Relaxed point defects in CdSe (F-43m)

Each is one defect in a periodic cell, named by the atoms that it adds and removes. Nearby atoms may have rearranged, and its site needn't be the most stable one. Unless it was free, the lattice is the bulk crystal's, which may come from another functional.

Cl in place of one Se atom (Cd64ClSe63, charge +1), relaxed in r2SCAN+rVV10:
128
Lattice="-12.2024 0 12.2024 0 12.2024 12.2024 -12.2024 12.2024 0" pbc="T T T"
Cd -6.115 3.058 3.058
Cd -9.145 6.088 3.058
Cd -9.057 12.107 3.144
Cd -0.112 3.165 3.16
Se -4.57 4.571 4.571
Se -7.63 7.63 4.571
Se -10.709 10.684 4.564
Se -13.721 13.693 4.566
Cd -9.145 3.058 6.088
Cd -6.101 6.102 6.101
Cd -9.156 9.151 6.101
Cd -3.052 9.151 6.101
Cd -12.2 12.204 6.143
Cd -6.099 12.204 6.103
Cd -15.257 15.248 6.104
Cd -9.152 15.251 6.147
Se -7.629 4.571 7.63
Se -10.682 7.625 7.625
Se -4.576 7.624 7.624
Se -13.734 10.671 7.628
Se -7.63 10.677 7.62
Se -16.781 13.721 7.627
Se -10.677 13.726 7.643
Se -13.725 16.773 7.618
Cd -9.155 6.103 9.15
Cd -3.052 6.101 9.15
Cd -18.302 9.151 9.15
Cd -12.201 9.156 9.153
Cd -6.1 9.151 9.15
Cd 0.002 9.152 9.153
Cd -15.252 12.205 9.155
Cd -9.145 12.195 9.164
Cd -18.306 15.248 9.153
Cd -12.211 15.26 9.164
Cd -6.103 15.25 9.155
Cd -9.154 18.302 9.155
Se -10.709 4.565 10.682
Se -13.735 7.629 10.669
Se -7.629 7.62 10.678
Se -16.778 10.672 10.672
Se -10.681 10.676 10.676
Se -4.57 10.677 10.679
Se -19.841 13.697 10.686
Se -13.728 13.722 10.676
Se -7.628 13.729 10.675
Se -16.784 16.773 10.678
Se -10.674 16.775 10.675
Se -13.725 19.831 10.679
Cd -9.065 3.141 12.114
Cd -0.074 12.124 12.123
Cd -12.199 6.148 12.2
Cd -15.252 9.157 12.203
Cd -9.145 9.165 12.193
Cd -18.265 12.208 12.204
Cd -12.201 12.206 12.204
Cd -6.116 12.194 12.193
Cd -3.096 15.246 12.202
Cd -15.242 15.26 12.195
Cd -9.156 15.25 12.205
Cd -18.301 18.306 12.205
Cd -12.211 18.289 12.194
Cd -6.105 18.301 12.204
Cd -9.156 21.31 12.204
Cd -15.249 21.357 12.207
Se -13.723 4.57 13.688
Se -16.78 7.626 13.72
Se -10.677 7.643 13.726
Se -19.838 10.682 13.694
Se -13.727 10.676 13.722
Se -7.628 10.675 13.729
Cl -22.875 13.722 13.715
Se -16.761 13.725 13.727
Se -10.678 13.726 13.726
Se -4.596 13.724 13.726
Se -13.728 16.774 13.729
Se -7.628 16.775 13.723
Se -16.776 19.829 13.73
Se -10.678 19.806 13.726
Se -19.836 16.766 13.757
Se -13.712 22.89 13.756
Cd -15.257 6.105 15.248
Cd -9.15 6.148 15.248
Cd -18.304 9.151 15.249
Cd -6.103 9.156 15.25
Cd -9.156 12.206 15.25
Cd -3.094 12.201 15.247
Cd -12.2 15.25 15.249
Cd -12.203 21.309 15.25
Cd -12.211 9.165 15.259
Cd -15.241 12.195 15.259
Cd -18.261 15.251 15.252
Cd -15.251 18.301 15.25
Se -13.724 7.618 16.773
Se -16.783 10.677 16.773
Se -10.674 10.675 16.775
Se -13.728 13.729 16.775
Se -7.628 13.722 16.776
Se -19.838 13.757 16.769
Se -22.842 16.77 16.77
Se -16.775 16.782 16.784
Se -10.681 16.775 16.776
Se -19.821 19.832 16.784
Se -13.734 19.823 16.784
Se -16.781 22.872 16.783
Cd -9.154 9.156 18.302
Cd -12.211 12.194 18.289
Cd -6.105 12.205 18.301
Cd -15.25 15.25 18.301
Cd -24.4 18.307 18.306
Cd -18.3 18.308 18.307
Cd -12.201 18.3 18.301
Cd -15.257 21.352 18.307
Se -13.725 10.677 19.832
Se -16.776 13.729 19.83
Se -10.678 13.725 19.807
Se -19.822 16.783 19.832
Se -13.733 16.781 19.826
Se -22.875 19.829 19.83
Se -16.778 19.828 19.83
Se -19.824 22.873 19.826
Cd -9.156 12.205 21.312
Cd -12.201 15.249 21.31
Cd -15.25 12.204 21.356
Cd -15.256 18.306 21.351
Se -13.715 13.755 22.889
Se -16.78 16.781 22.873
Se -19.823 19.824 22.873
Se -22.849 22.885 22.888
